Relaxed structures from a DFT study of SiH2I2 adsorbed on Si(100)-(2×1), with one OH and one H on each dimer, and every OH on the same side of the row

They can include metastable forms and reference structures, such as a clean host or a free molecule. Learned potentials proposed many of the starting structures, and made any amorphous part.

A slab (H26I2O4Si57), relaxed in r2SCAN+rVV10 with the first 32 atoms held:
89
Lattice="10.8715 0 0 0 10.8715 0 0 0 32" pbc="T T F"
H 0.806 0.806 5.006
H 6.239 0.804 5
H 1.912 1.912 5.006
H 7.35 1.914 5
H 3.524 3.524 5.006
H 8.957 3.522 5
H 4.63 4.63 5.006
H 10.068 4.632 5
H 0.804 6.239 5
H 6.242 6.242 5.006
H 7.348 7.348 5.006
H 1.914 7.35 5
H 3.522 8.957 5
H 8.959 8.959 5.006
H 4.632 10.068 5
H 10.066 10.066 5.006
Si 0 0 5.928
Si 5.436 0 5.928
Si 2.718 2.718 5.928
Si 8.154 2.718 5.928
Si 0 5.436 5.928
Si 5.436 5.436 5.928
Si 2.718 8.154 5.928
Si 8.154 8.154 5.928
Si 4.077 1.359 7.287
Si 9.513 1.359 7.287
Si 1.359 4.077 7.287
Si 6.795 4.077 7.287
Si 4.077 6.795 7.287
Si 9.513 6.795 7.287
Si 1.359 9.513 7.287
Si 6.795 9.513 7.287
Si 8.133 0.025 8.644
Si 5.461 2.703 8.644
Si 10.848 2.738 8.644
Si 8.169 5.41 8.645
Si 2.696 5.461 8.644
Si 0.028 8.136 8.643
Si 5.412 8.175 8.643
Si 2.736 10.844 8.644
Si 1.35 1.348 9.921
Si 4.084 4.089 9.924
Si 6.78 6.785 9.925
Si 9.522 9.52 9.92
Si 6.8 1.367 10.078
Si 9.506 4.07 10.078
Si 1.366 6.802 10.081
Si 4.073 9.506 10.081
Si 2.74 2.694 11.21
Si 8.178 8.128 11.208
Si 10.869 0 11.269
Si 5.425 5.442 11.279
Si 5.441 0 11.458
Si 8.156 2.714 11.496
Si 0.003 5.432 11.456
Si 2.726 8.148 11.499
Si 4.02 1.423 12.716
Si 1.436 3.985 12.659
Si 6.727 4.147 12.745
Si 9.45 6.85 12.713
Si 6.881 9.426 12.657
Si 1.296 9.579 12.742
Si 9.574 1.286 12.774
Si 4.132 6.725 12.799
Si 2.219 0.52 13.927
Si 0.515 2.241 13.948
Si 4.931 3.213 13.946
Si 7.659 5.944 13.946
Si 5.968 7.679 13.94
Si 10.373 8.635 13.934
Si 8.635 10.32 13.941
Si 3.175 4.882 13.955
H 2.612 0.191 15.332
H 5.285 2.832 15.348
H 8.036 5.592 15.348
H 10.716 8.238 15.331
O 0.09 2.72 15.479
O 2.5 5.112 15.458
O 5.583 8.226 15.471
O 8.014 10.588 15.469
H 2.74 8.344 15.621
H 6.205 8.879 15.817
H 0.651 3.409 15.854
H 8.592 0.159 16.098
H 3.043 5.485 16.168
Si 3.085 8.81 16.978
H 4.108 9.864 17.046
I 1.059 9.724 18.014
I 3.851 6.878 18.293

A slab (H26I2O4Si57), relaxed in r2SCAN+rVV10 with the first 32 atoms held:
89
Lattice="10.8715 0 0 0 10.8715 0 0 0 32" pbc="T T F"
H 0.806 0.806 5.006
H 6.239 0.804 5
H 1.912 1.912 5.006
H 7.35 1.914 5
H 3.524 3.524 5.006
H 8.957 3.522 5
H 4.63 4.63 5.006
H 10.068 4.632 5
H 0.804 6.239 5
H 6.242 6.242 5.006
H 7.348 7.348 5.006
H 1.914 7.35 5
H 3.522 8.957 5
H 8.959 8.959 5.006
H 4.632 10.068 5
H 10.066 10.066 5.006
Si 0 0 5.928
Si 5.436 0 5.928
Si 2.718 2.718 5.928
Si 8.154 2.718 5.928
Si 0 5.436 5.928
Si 5.436 5.436 5.928
Si 2.718 8.154 5.928
Si 8.154 8.154 5.928
Si 4.077 1.359 7.287
Si 9.513 1.359 7.287
Si 1.359 4.077 7.287
Si 6.795 4.077 7.287
Si 4.077 6.795 7.287
Si 9.513 6.795 7.287
Si 1.359 9.513 7.287
Si 6.795 9.513 7.287
Si 8.131 0.024 8.643
Si 5.458 2.703 8.644
Si 10.848 2.74 8.643
Si 8.171 5.412 8.644
Si 2.697 5.46 8.645
Si 0.027 8.134 8.642
Si 5.412 8.175 8.643
Si 2.737 10.846 8.644
Si 1.352 1.354 9.921
Si 4.08 4.085 9.928
Si 6.784 6.787 9.924
Si 9.519 9.518 9.917
Si 6.797 1.365 10.077
Si 9.511 4.075 10.078
Si 1.366 6.801 10.081
Si 4.072 9.506 10.08
Si 2.735 2.698 11.226
Si 8.177 8.131 11.215
Si 5.429 5.44 11.271
Si 10.87 10.87 11.255
Si 8.158 2.716 11.484
Si 0.005 5.436 11.464
Si 2.725 8.148 11.497
Si 5.437 10.87 11.461
Si 4.012 1.414 12.725
Si 1.432 3.992 12.684
Si 6.734 4.147 12.735
Si 9.454 6.857 12.722
Si 6.878 9.429 12.665
Si 1.292 9.583 12.733
Si 9.576 1.288 12.752
Si 4.139 6.724 12.788
Si 2.211 0.51 13.941
Si 0.505 2.231 13.948
Si 4.945 3.203 13.935
Si 3.203 4.878 13.95
Si 7.663 5.941 13.943
Si 5.971 7.673 13.94
Si 10.37 8.654 13.936
Si 8.632 10.34 13.935
H 2.578 0.155 15.345
H 5.293 2.843 15.345
H 8.032 5.584 15.347
H 10.723 8.286 15.339
O 0.036 2.678 15.477
O 2.609 5.122 15.495
O 5.569 8.176 15.479
O 8.017 10.639 15.456
H 2.772 8.306 15.655
H 6.11 8.893 15.835
H 0.582 3.353 15.895
H 8.574 0.259 16.067
H 3.262 5.214 16.196
Si 3.111 8.057 17.069
H 4.004 6.904 17.29
I 4.149 10.039 18.058
I 1.03 7.549 18.26

A slab (H26I2O4Si57), relaxed in r2SCAN+rVV10 with the first 32 atoms held:
89
Lattice="10.8715 0 0 0 10.8715 0 0 0 32" pbc="T T F"
H 0.806 0.806 5.006
H 6.239 0.804 5
H 1.912 1.912 5.006
H 7.35 1.914 5
H 3.524 3.524 5.006
H 8.957 3.522 5
H 4.63 4.63 5.006
H 10.068 4.632 5
H 0.804 6.239 5
H 6.242 6.242 5.006
H 7.348 7.348 5.006
H 1.914 7.35 5
H 3.522 8.957 5
H 8.959 8.959 5.006
H 4.632 10.068 5
H 10.066 10.066 5.006
Si 0 0 5.928
Si 5.436 0 5.928
Si 2.718 2.718 5.928
Si 8.154 2.718 5.928
Si 0 5.436 5.928
Si 5.436 5.436 5.928
Si 2.718 8.154 5.928
Si 8.154 8.154 5.928
Si 4.077 1.359 7.287
Si 9.513 1.359 7.287
Si 1.359 4.077 7.287
Si 6.795 4.077 7.287
Si 4.077 6.795 7.287
Si 9.513 6.795 7.287
Si 1.359 9.513 7.287
Si 6.795 9.513 7.287
Si 8.131 0.022 8.643
Si 5.451 2.697 8.645
Si 10.851 2.742 8.643
Si 8.179 5.418 8.642
Si 2.695 5.458 8.646
Si 0.022 8.126 8.643
Si 5.412 8.177 8.642
Si 2.741 10.854 8.643
Si 1.364 1.367 9.923
Si 4.067 4.073 9.932
Si 6.796 6.798 9.919
Si 9.509 9.505 9.917
Si 6.79 1.359 10.075
Si 9.522 4.087 10.077
Si 1.358 6.791 10.085
Si 4.075 9.513 10.077
Si 5.454 5.42 11.232
Si 8.153 8.15 11.248
Si 0.021 10.848 11.219
Si 2.709 2.719 11.271
Si 8.16 2.722 11.454
Si 0.011 5.431 11.497
Si 2.722 8.149 11.476
Si 5.432 10.868 11.476
Si 9.591 1.279 12.662
Si 4.009 1.419 12.733
Si 6.743 4.138 12.723
Si 4.157 6.71 12.702
Si 9.445 6.864 12.731
Si 6.856 9.443 12.734
Si 1.299 9.577 12.733
Si 1.424 4.005 12.787
Si 4.958 3.203 13.934
Si 7.654 5.937 13.941
Si 5.927 7.637 13.943
Si 10.343 8.686 13.916
Si 8.646 10.403 13.922
Si 2.215 0.5 13.951
Si 0.464 2.177 13.953
Si 3.262 4.923 13.957
H 5.326 2.845 15.337
H 8.017 5.569 15.346
H 10.665 8.366 15.339
H 2.577 0.131 15.353
O 10.667 2.434 15.454
O 2.869 5.34 15.517
O 5.367 7.986 15.474
O 8.191 10.847 15.459
H 0.249 5.896 15.705
H 8.74 0.658 15.861
H 3.407 6.034 15.917
H 5.913 8.572 16.007
H 0.322 2.864 16.142
Si 0.257 6.272 17.13
H 9.825 6.805 17.575
I 1.943 7.979 17.602
I 0.703 4.251 18.449
